Relaxed structures from a DFT study of a vacancy of W in WS2 (P63/mmc); 2H polytype, at the measured lattice

They can include metastable forms, forms that only their symmetry keeps from distorting, and reference structures, such as a clean host or a free molecule. Many lattices were held, and may come from another functional. Learned potentials proposed many of the starting structures, and made any amorphous part.

A supercell with the defect (80 S and 39 W atoms), relaxed in r2SCAN:
119
Lattice="6.306 -10.9223 0 3.153 0 12.323 -11.0355 -8.1917 0" pbc="T T T"
S -3.154 -18.204 1.51
S -4.732 -15.473 1.513
S -1.578 -15.474 1.51
S -6.308 -12.741 1.516
S -3.155 -12.742 1.513
S -0.002 -12.744 1.512
S 3.15 -12.743 1.513
S -7.882 -10.011 1.513
S -4.73 -10.011 1.513
S -1.582 -10.01 1.514
S 1.573 -10.012 1.514
S 4.727 -10.012 1.513
S -6.306 -7.282 1.51
S -3.155 -7.281 1.513
S -0.003 -7.281 1.515
S 3.15 -7.281 1.515
S -4.731 -4.552 1.51
S -1.579 -4.552 1.514
S 1.576 -4.55 1.515
S 0.001 -1.819 1.514
W -4.731 -17.294 3.079
W -1.576 -17.294 3.077
W -6.308 -14.563 3.081
W -3.154 -14.564 3.079
W -0.001 -14.564 3.078
W -7.883 -11.83 3.082
W -4.73 -11.831 3.081
W -1.578 -11.832 3.079
W 1.574 -11.833 3.08
W 4.728 -11.832 3.079
W -9.459 -9.1 3.08
W -6.305 -9.101 3.079
W -3.155 -9.101 3.083
W -0.004 -9.101 3.081
W 3.15 -9.102 3.08
W -4.73 -6.371 3.079
W -1.579 -6.371 3.083
W 1.574 -6.371 3.081
W -3.155 -3.642 3.079
W -0.002 -3.64 3.08
S -3.153 -18.202 4.645
S -4.73 -15.474 4.645
S -1.576 -15.475 4.644
S -6.307 -12.742 4.647
S -3.153 -12.743 4.646
S -0.002 -12.744 4.646
S 3.151 -12.745 4.645
S -7.881 -10.008 4.647
S -4.73 -10.011 4.65
S -1.579 -10.012 4.649
S 1.572 -10.012 4.647
S 4.728 -10.013 4.646
S -6.306 -7.28 4.646
S 3.151 -7.282 4.647
S -4.731 -4.551 4.647
S -1.578 -4.551 4.648
S 1.574 -4.55 4.647
S -0.001 -1.82 4.646
S -3.156 -7.28 4.65
S -0.002 -7.281 4.65
S -1.598 -17.284 7.671
S -3.167 -14.571 7.669
S 3.166 -14.606 7.691
S -0.028 -14.544 7.669
S -4.732 -11.866 7.681
S -1.581 -11.849 7.681
S 1.576 -11.832 7.674
S 4.726 -11.84 7.671
S -6.256 -9.071 7.698
S -3.168 -9.137 7.69
S -0.042 -9.079 7.707
S 3.136 -9.106 7.677
S 6.287 -9.106 7.671
S -1.515 -6.356 7.678
S 1.621 -6.354 7.681
S 4.734 -6.379 7.677
S -4.76 -6.329 7.666
S 0.038 -3.62 7.677
S 3.182 -3.623 7.674
S 1.6 -0.902 7.668
W -1.594 -15.469 9.238
W 1.529 -15.503 9.213
W -3.154 -12.764 9.246
W 3.153 -12.762 9.237
W 0.004 -12.743 9.242
W -4.674 -10.041 9.234
W 1.558 -10.01 9.246
W 4.716 -10.02 9.24
W 7.868 -10.011 9.235
W 3.17 -7.288 9.249
W 6.302 -7.29 9.244
W 0.012 -7.216 9.235
W -1.513 -4.572 9.25
W 4.731 -4.562 9.25
W 1.612 -4.53 9.244
W 0.019 -1.8 9.236
W 3.184 -1.801 9.242
W -1.627 -10.041 9.265
W -6.306 -7.22 9.255
S -1.611 -17.283 10.805
S -3.162 -14.576 10.818
S -0.012 -14.564 10.803
S 3.154 -14.61 10.776
S -4.726 -11.855 10.814
S -1.571 -11.868 10.815
S 1.581 -11.838 10.809
S 4.728 -11.844 10.803
S -3.13 -9.151 10.819
S -6.256 -9.076 10.788
S -0.033 -9.073 10.791
S 3.141 -9.112 10.813
S 6.29 -9.112 10.809
S -4.767 -6.37 10.793
S 1.61 -6.352 10.811
S 4.737 -6.38 10.819
S -1.533 -6.324 10.807
S 0.04 -3.607 10.804
S 3.178 -3.618 10.817
S 1.597 -0.898 10.806
